Relaxed structures from a DFT study of Cl substituting for Si at the Σ11 (113)[1-10] symmetric tilt grain boundary in fluorite NiSi2

They can include metastable forms and reference structures, such as a clean host or a free molecule. Learned potentials proposed many of the starting structures, and made any amorphous part.

A slab (ClNi42Si83), relaxed in r2SCAN with the first 21 atoms held:
126
Lattice="5.7128 -6.3158 0 5.7128 6.3158 0 0 0 35.05" pbc="T T F"
Ni 3.911 -2.376 16.39
Ni 7.72 -2.376 16.39
Ni 5.816 3.94 16.39
Si 3.719 -0.104 16.989
Si 7.528 -0.104 16.989
Si 5.624 6.212 16.989
Si 3.239 -3.394 18.323
Si 7.047 -3.394 18.323
Si 5.179 -1.893 18.329
Si 8.988 -1.893 18.329
Ni 1.791 0.472 18.328
Ni 5.599 0.472 18.328
Ni 9.408 0.472 18.328
Si 5.143 2.922 18.323
Si 7.084 4.423 18.329
Si 3.718 -0.099 19.673
Si 7.527 -0.099 19.673
Si 5.623 6.217 19.673
Ni 3.9 -2.373 20.252
Ni 7.709 -2.373 20.252
Ni 5.804 3.943 20.252
Cl 5.752 6.029 5.472
Si 5.744 -2.723 6.517
Si 3.803 3.449 6.548
Si 7.697 3.45 6.546
Ni 1.815 -0.458 6.881
Ni 9.691 -0.458 6.878
Ni 5.753 -0.407 6.959
Si 5.747 1.93 7.054
Si 1.984 1.89 7.198
Si 9.516 1.891 7.202
Si 3.748 0.055 7.912
Si 7.758 0.054 7.915
Ni 5.749 -3.911 8.523
Ni 3.859 2.346 8.634
Ni 7.639 2.344 8.633
Si 1.899 -1.628 8.786
Si 5.753 -1.631 8.807
Si 9.602 -1.626 8.786
Si 3.848 -3.427 9.688
Si 7.651 -3.427 9.689
Si 5.75 2.914 9.718
Ni 3.844 -1.121 10.037
Ni 7.664 -1.12 10.038
Ni 5.752 5.211 10.071
Si 5.742 -5.153 10.445
Si 3.847 1.145 10.504
Si 7.637 1.146 10.504
Si 1.936 -0.554 11.22
Si 5.753 -0.565 11.223
Si 9.57 -0.554 11.223
Ni 1.938 1.715 11.754
Ni 5.74 1.697 11.786
Ni 9.542 1.716 11.753
Si 3.84 -2.297 12.029
Si 7.669 -2.297 12.029
Si 5.755 4.013 12.033
Si 5.741 -4.048 12.935
Si 3.836 2.279 12.961
Si 7.646 2.28 12.961
Ni 1.942 -1.729 13.22
Ni 5.755 -1.743 13.206
Ni 9.568 -1.73 13.221
Si 1.931 0.526 13.731
Si 5.74 0.512 13.748
Si 9.551 0.525 13.73
Si 3.847 -1.203 14.471
Si 7.654 -1.203 14.471
Si 5.75 5.119 14.478
Ni 5.735 -5.241 14.958
Ni 3.828 1.069 14.967
Ni 7.641 1.069 14.966
Si 5.786 -2.9 15.266
Si 3.883 3.416 15.272
Si 7.691 3.416 15.271
Si 1.904 1.608 16.23
Si 5.715 1.607 16.232
Si 9.525 1.607 16.23
Si 1.894 1.614 20.427
Si 5.703 1.614 20.427
Si 9.512 1.613 20.427
Si 5.775 -2.89 21.384
Si 3.87 3.425 21.382
Si 7.679 3.426 21.382
Ni 5.723 -5.227 21.701
Ni 3.818 1.088 21.701
Ni 7.627 1.088 21.701
Si 3.832 -1.189 22.165
Si 7.64 -1.189 22.165
Si 5.736 5.128 22.165
Si 1.921 0.547 22.94
Si 5.729 0.547 22.94
Si 9.538 0.547 22.94
Ni 1.93 -1.717 23.413
Ni 5.738 -1.717 23.415
Ni 9.546 -1.717 23.413
Si 5.726 -4.016 23.713
Si 3.822 2.299 23.712
Si 7.631 2.299 23.712
Si 3.834 -2.266 24.617
Si 7.642 -2.266 24.617
Si 5.738 4.049 24.616
Ni 1.918 1.759 24.918
Ni 5.726 1.758 24.918
Ni 9.535 1.759 24.918
Si 1.93 -0.53 25.398
Si 5.738 -0.53 25.399
Si 9.547 -0.53 25.398
Si 5.728 -5.105 26.185
Si 3.824 1.211 26.186
Si 7.632 1.211 26.186
Ni 3.834 -1.064 26.528
Ni 7.643 -1.064 26.528
Ni 5.738 5.252 26.527
Si 3.831 -3.354 27.045
Si 7.64 -3.354 27.046
Si 5.736 2.962 27.045
Si 1.925 -1.547 27.98
Si 5.733 -1.547 27.979
Si 9.542 -1.547 27.98
Ni 5.735 -3.909 28.076
Ni 3.831 2.407 28.076
Ni 7.639 2.407 28.076
Si 5.738 -6.205 28.562
Si 3.834 0.111 28.563
Si 7.642 0.111 28.563
